Relaxed surfaces of NiRhAl2 (P4/mmm)

Miller indices refer to the conventional cell with roughly a = 2.9 Å, c = 5.8 Å. A slab's termination, or an adsorbate's site, needn't be the most stable one. Unless it was free, the lattice is the bulk crystal's, which may come from another functional.

A (102) slab (14 Al, 7 Ni and 7 Rh atoms), relaxed in r2SCAN:
28
Lattice="2.939 0 0 0 8.2552 0 0 0 26.8117" pbc="T T F"
Al 1.47 0.001 7.146
Al 1.47 4.192 7.117
Rh 0 2.111 7.302
Ni 0 6.203 7.35
Al 1.47 6.157 9.244
Al 1.47 2.111 9.275
Ni 0 4.156 9.293
Rh 0 8.251 9.342
Ni 0 2.042 11.319
Al 1.47 4.043 11.292
Rh 0 6.137 11.369
Al 1.47 8.254 11.392
Al 1.47 1.913 13.348
Rh 0 4.012 13.406
Ni 0 8.14 13.406
Al 1.47 6.111 13.464
Rh 0 1.887 15.443
Al 1.47 8.026 15.42
Al 1.47 3.981 15.519
Ni 0 5.982 15.492
Ni 0 3.868 17.519
Al 1.47 5.913 17.536
Rh 0 8.028 17.469
Al 1.47 1.867 17.568
Ni 0 1.821 19.462
Rh 0 5.913 19.51
Al 1.47 3.832 19.694
Al 1.47 8.023 19.665

A (110) slab (14 Al, 7 Ni and 7 Rh atoms), relaxed in r2SCAN:
28
Lattice="4.1564 0 0 0 5.7963 0 0 0 26.8092" pbc="T T F"
Al 2.078 1.405 7.097
Al 2.078 4.391 7.097
Rh 0 2.898 7.237
Ni 0 0 7.301
Al 0 1.41 9.234
Al 0 4.387 9.234
Ni 2.078 0 9.265
Rh 2.078 2.898 9.293
Ni 0 0 11.297
Al 2.078 1.385 11.331
Rh 0 2.898 11.335
Al 2.078 4.411 11.331
Ni 2.078 0 13.405
Al 0 1.38 13.405
Rh 2.078 2.898 13.405
Al 0 4.417 13.405
Ni 0 0 15.512
Al 2.078 1.385 15.478
Rh 0 2.898 15.474
Al 2.078 4.411 15.478
Ni 2.078 0 17.544
Rh 2.078 2.898 17.516
Al 0 1.41 17.575
Al 0 4.387 17.575
Ni 0 0 19.509
Rh 0 2.898 19.572
Al 2.078 1.405 19.713
Al 2.078 4.391 19.713

A (103) slab (28 Al, 14 Ni and 14 Rh atoms), relaxed in r2SCAN:
56
Lattice="2.939 0 0 0 21.1034 0 0 0 25.6414" pbc="T T F"
Ni 0 0.078 7.438
Al 1.47 2.04 7.585
Al 1.47 12.852 7.573
Rh 0 14.754 8.043
Rh 0 4.042 8.121
Al 1.47 6.091 8.296
Al 1.47 16.793 8.261
Ni 0 7.98 8.896
Ni 0 18.677 8.859
Al 1.47 9.957 9.046
Al 1.47 20.619 9.218
Rh 0 12.049 9.458
Rh 0 1.586 9.74
Al 1.47 14.232 9.979
Al 1.47 3.659 10.07
Ni 0 5.658 10.44
Ni 0 16.271 10.36
Al 1.47 18.232 10.748
Al 1.47 7.623 10.754
Rh 0 9.691 11.21
Rh 0 20.268 11.321
Al 1.47 11.742 11.564
Al 1.47 1.21 11.759
Ni 0 13.747 11.904
Ni 0 3.205 12.065
Al 1.47 15.745 12.292
Al 1.47 5.179 12.388
Rh 0 7.232 12.821
Rh 0 17.784 12.821
Al 1.47 9.285 13.253
Al 1.47 19.823 13.349
Ni 0 11.259 13.577
Ni 0 0.717 13.737
Al 1.47 13.254 13.882
Al 1.47 2.722 14.077
Rh 0 15.3 14.321
Rh 0 4.773 14.432
Al 1.47 6.84 14.887
Al 1.47 17.335 14.894
Ni 0 8.806 15.201
Ni 0 19.296 15.282
Al 1.47 10.805 15.572
Al 1.47 0.232 15.662
Rh 0 12.878 15.902
Rh 0 2.415 16.183
Al 1.47 14.948 16.424
Al 1.47 4.507 16.595
Ni 0 6.484 16.745
Ni 0 16.89 16.782
Al 1.47 8.373 17.346
Al 1.47 18.774 17.38
Rh 0 10.422 17.52
Rh 0 20.813 17.598
Al 1.47 1.612 18.068
Al 1.47 12.424 18.056
Ni 0 14.386 18.203

A (101) slab (12 Al, 6 Ni and 6 Rh atoms), relaxed in r2SCAN with the first 10 atoms held:
24
Lattice="2.939 0 0 0 6.4989 0 0 0 29.384" pbc="T T F"
Ni 0 2.511 11.729
Al 1.47 0.611 12.413
Rh 0 5.096 13.039
Al 1.47 3.083 13.666
Ni 0 1.182 14.35
Al 1.47 5.781 15.034
Rh 0 3.767 15.661
Al 1.47 1.754 16.287
Ni 0 6.352 16.971
Al 1.47 4.451 17.655
Al 1.47 3.195 7.246
Rh 0 1.363 7.881
Al 1.47 5.87 8.314
Ni 0 3.995 9.052
Al 1.47 1.981 9.792
Rh 0 6.447 10.431
Al 1.47 4.446 11.027
Rh 0 2.433 18.255
Al 1.47 0.407 18.964
Ni 0 4.954 19.576
Al 1.47 2.988 20.295
Rh 0 0.978 20.889
Al 1.47 5.564 21.615
Ni 0 3.665 22.008
